Relaxed structures: Pmn21 Cu2ZnSiS4(010) on P-3m1 La2O3(01-11)

2 cells of Cu2ZnSiS4(010) on 3 of La2O3(01-11), with [10-1] along [10-1-1]; the film is strained by −3.5% and −4.4% in the plane and +3.9% along its normal. The learned potential PET-MAD placed the film on the substrate, for up to three pairs of terminations. DFT then relaxed up to 6 Å on each side of the interface, with the rest of the substrate held and the rest of the film rigid, and the same atoms of each slab alone.

The interface (24 Cu, 42 La, 63 O, 48 S, 12 Si and 12 Zn atoms), relaxed in r2SCAN+rVV10:
201
Lattice="5.8861 6.9629 0 -5.8861 6.9629 0 0 0 53.76" pbc="T T F"
O -1.964 5.966 7.164
O 1.96 5.966 7.164
O -0.002 12.929 7.164
La -3.929 4.836 7.75
La -0.005 4.836 7.75
La 3.919 4.836 7.75
O -1.957 2.831 8.174
O 1.967 2.831 8.174
O 0.005 9.794 8.174
La -0.002 1.047 8.309
La -1.964 8.01 8.309
La 1.96 8.01 8.309
O -3.924 6.905 8.955
O 0 6.905 8.955
O 3.924 6.905 8.955
O 0.001 4.345 10.023
O -1.961 11.308 10.023
O 1.963 11.308 10.023
La -1.963 3.181 10.645
La 1.962 3.182 10.645
La -0.001 10.145 10.645
O -0.001 1.306 10.854
O -1.963 8.269 10.854
O 1.961 8.269 10.854
La -3.924 6.434 11.236
La 0 6.434 11.236
La 3.925 6.434 11.236
O -1.96 5.313 11.878
O 1.964 5.313 11.878
O 0.002 12.276 11.878
O -1.962 2.653 12.972
O 1.962 2.653 12.972
O 0 9.616 12.972
La 0 1.525 13.64
La -1.962 8.488 13.64
La 1.962 8.488 13.64
O -3.924 6.634 13.901
O 0 6.634 13.901
O 3.924 6.635 13.901
La -1.962 4.781 14.162
La 1.962 4.781 14.162
La 0 11.744 14.162
O 0 3.653 14.83
O -1.962 10.616 14.83
O 1.962 10.616 14.83
O 0 0.994 15.938
O -1.962 7.957 15.938
O 1.962 7.957 15.938
La -3.924 6.83 16.606
La 0 6.83 16.606
La 3.924 6.83 16.606
O -1.962 4.976 16.867
O 1.962 4.976 16.867
O 0 11.939 16.867
La 0 3.122 17.128
La -1.962 10.085 17.128
La 1.962 10.085 17.128
O -3.924 8.957 17.796
O 0 8.957 17.796
O 3.924 8.957 17.796
O -3.924 6.298 18.905
O 0 6.298 18.905
O 3.924 6.298 18.905
La -1.962 5.171 19.572
La 1.962 5.171 19.572
La 0 12.134 19.572
O 0 3.317 19.833
O -1.962 10.28 19.833
O 1.962 10.28 19.833
La -3.924 8.426 20.094
La 0 8.426 20.094
La 3.924 8.426 20.094
O 0 0.336 20.762
O -1.962 7.299 20.762
O 1.962 7.299 20.762
O 1.975 4.576 21.845
O -1.973 4.616 21.859
O 0.021 11.558 21.858
La -0.007 3.492 22.533
La -1.944 10.441 22.551
La 1.976 10.453 22.569
O -3.924 8.62 22.936
O 3.905 8.613 22.892
O 0.066 8.63 22.955
La 1.978 6.737 23.068
La -1.961 6.755 23.104
La 0.016 13.711 23.095
O -0.005 5.594 23.695
O 3.947 5.563 23.703
O -3.91 5.595 23.768
O -0.058 3.011 24.822
O -1.887 9.903 24.849
O 2.02 10.041 24.925
O -0.054 0.129 25.544
O 1.99 7.154 25.473
La 0.072 8.848 25.517
La 3.945 8.808 25.541
La -3.944 8.912 25.501
O -1.944 6.919 25.598
La -3.803 5.131 26.043
La 0.003 5.148 25.979
La 3.922 5.168 25.971
O 1.979 4.101 26.327
O -0.028 10.996 26.69
O -1.8 3.868 26.916
Cu -0.859 3.032 28.416
Cu -0.399 10.758 28.527
S 1.411 2.59 28.703
S 1.588 6.228 28.709
S 1.569 9.549 28.678
S -4.28 6.251 28.828
Cu -0.507 6.325 29.442
Cu -0.517 13.192 29.37
S 4.341 8.124 29.709
S -1.554 8.223 29.715
Si 2.213 7.926 29.836
Si -3.661 7.992 29.876
Zn 2.047 4.377 29.992
Zn 2.196 11.325 30.03
S -1.399 4.466 30.23
S -1.524 11.436 30.263
Zn -0.72 1.025 31.901
S -4.312 7.949 31.902
S 1.566 7.936 31.864
Zn -0.742 7.987 31.884
Si -0.716 4.481 32.236
S 1.4 4.469 32.193
Si -0.708 11.428 32.239
S 1.404 11.42 32.183
Cu -3.593 6.251 33.225
Cu 2.296 6.266 33.226
Cu -3.596 9.642 33.231
Cu 2.282 9.616 33.22
S -1.381 2.77 33.298
S -1.366 6.208 33.285
S 4.525 6.199 33.276
S -1.373 9.727 33.308
S 1.569 2.666 35.375
S -4.321 6.281 35.377
S 1.565 6.281 35.377
S 1.568 9.629 35.375
Cu -0.665 2.789 35.455
Cu -0.672 6.151 35.452
Cu -0.665 9.752 35.455
Cu -0.672 13.114 35.452
Si -3.654 7.954 36.502
S -1.541 7.954 36.492
Si 2.232 7.954 36.502
S 4.345 7.954 36.492
Zn -3.707 4.473 36.665
Zn 2.179 4.473 36.665
S -1.411 4.472 36.79
S -1.411 11.435 36.79
S -4.355 7.954 38.51
S 1.531 7.954 38.51
Zn -0.762 0.992 38.642
Zn -0.762 7.955 38.642
Si -0.715 4.473 38.801
S 1.399 4.473 38.813
Si -0.715 11.436 38.801
S 1.399 11.436 38.813
Cu -3.614 6.276 39.85
Cu 2.272 6.276 39.85
Cu -3.613 9.632 39.849
Cu 2.273 9.632 39.849
S -1.378 2.8 39.928
S -1.38 6.147 39.926
S 4.506 6.147 39.926
S -1.378 9.762 39.928
S 1.545 2.714 41.978
S -4.346 6.246 41.978
S 1.54 6.247 41.978
S 1.545 9.677 41.978
Cu -0.687 2.833 42.109
Cu -0.693 6.112 42.105
Cu -0.687 9.796 42.109
Cu -0.693 13.075 42.105
Si -3.68 7.959 43.028
Si 2.206 7.959 43.028
S -1.565 7.956 43.085
S 4.321 7.956 43.085
Zn -3.702 4.481 43.347
Zn 2.184 4.481 43.347
S -1.404 4.476 43.509
S -1.404 11.439 43.509
S -4.461 7.96 44.997
S 1.425 7.96 44.997
Zn -0.924 7.962 45.306
Zn 4.962 7.962 45.306
S 1.398 4.477 45.525
S 1.398 11.44 45.525
Si -0.738 4.478 45.562
Si -0.738 11.441 45.562
Cu -3.31 6.33 45.901
Cu 2.576 6.33 45.901
Cu -3.307 9.587 45.904
Cu 2.58 9.587 45.904
S -1.305 2.795 46.721
S -1.307 6.162 46.718
S 4.58 6.162 46.718
S -1.305 9.758 46.721

The strained slab of Pmn21 Cu2ZnSiS4(010) alone (24 Cu, 48 S, 12 Si and 12 Zn atoms), relaxed in r2SCAN+rVV10:
96
Lattice="5.8861 6.9629 0 -5.8861 6.9629 0 0 0 32" pbc="T T F"
S 1.689 2.776 6.938
S -4.197 6.35 6.937
S 1.689 6.351 6.937
S 1.689 9.738 6.937
Cu -0.34 2.912 7.705
Cu -0.339 6.212 7.705
Cu -0.339 9.876 7.705
Cu -0.338 13.173 7.704
Si -3.635 8.044 8.088
S -1.498 8.044 8.133
Si 2.251 8.044 8.088
S 4.389 8.043 8.133
Zn -3.78 4.563 8.335
Zn 2.106 4.563 8.335
S -1.451 4.562 8.631
S -1.451 11.525 8.631
S -4.29 8.043 10.139
S 1.596 8.043 10.139
Zn -0.696 1.082 10.307
Zn -0.696 8.045 10.307
S 1.432 4.562 10.545
S 1.432 11.525 10.545
Si -0.683 4.562 10.613
Si -0.684 11.525 10.613
Cu 2.305 2.728 11.547
Cu -3.583 6.395 11.549
Cu 2.303 6.395 11.549
Cu 2.305 9.691 11.547
S -1.352 2.848 11.666
S -1.354 6.276 11.664
S 4.532 6.276 11.664
S -1.352 9.811 11.666
S 1.614 2.753 13.724
S -4.275 6.369 13.726
S 1.611 6.369 13.726
S 1.614 9.716 13.724
Cu -0.619 2.877 13.804
Cu -0.626 6.238 13.801
Cu 5.26 6.238 13.801
Cu -0.619 9.84 13.804
S -1.495 8.041 14.841
S 4.391 8.041 14.841
Si -3.608 8.042 14.851
Si 2.278 8.042 14.851
Zn -3.661 4.561 15.014
Zn 2.225 4.561 15.014
S -1.365 4.559 15.139
S -1.365 11.522 15.139
S -4.309 8.042 16.859
S 1.577 8.042 16.859
Zn -0.716 1.079 16.992
Zn -0.716 8.042 16.992
Si -0.669 4.561 17.15
S 1.445 4.56 17.162
Si -0.669 11.524 17.15
S 1.445 11.523 17.162
Cu 2.319 2.756 18.198
Cu -3.568 6.364 18.199
Cu 2.318 6.364 18.199
Cu 2.319 9.719 18.198
S -1.332 2.887 18.278
S -1.334 6.235 18.276
S 4.552 6.235 18.276
S -1.332 9.85 18.278
S 1.591 2.801 20.327
S -4.3 6.334 20.327
S 1.586 6.334 20.327
S 1.591 9.764 20.327
Cu -0.641 2.921 20.458
Cu -0.647 6.199 20.454
Cu 5.239 6.199 20.454
Cu -0.641 9.884 20.458
Si -3.634 8.047 21.377
S -1.519 8.043 21.434
Si 2.252 8.047 21.377
S 4.367 8.043 21.434
Zn -3.656 4.568 21.697
Zn 2.23 4.568 21.697
S -1.358 4.563 21.858
S -1.358 11.526 21.858
S -4.415 8.047 23.346
S 1.471 8.047 23.346
Zn -0.878 1.087 23.655
Zn -0.878 8.05 23.655
Si -0.692 4.566 23.911
S 1.444 4.564 23.874
Si -0.692 11.529 23.911
S 1.444 11.527 23.874
Cu -3.264 6.418 24.25
Cu 2.622 6.418 24.25
Cu -3.261 9.674 24.253
Cu 2.625 9.674 24.253
S -1.259 2.883 25.071
S -1.261 6.25 25.067
S 4.625 6.25 25.067
S -1.259 9.846 25.071
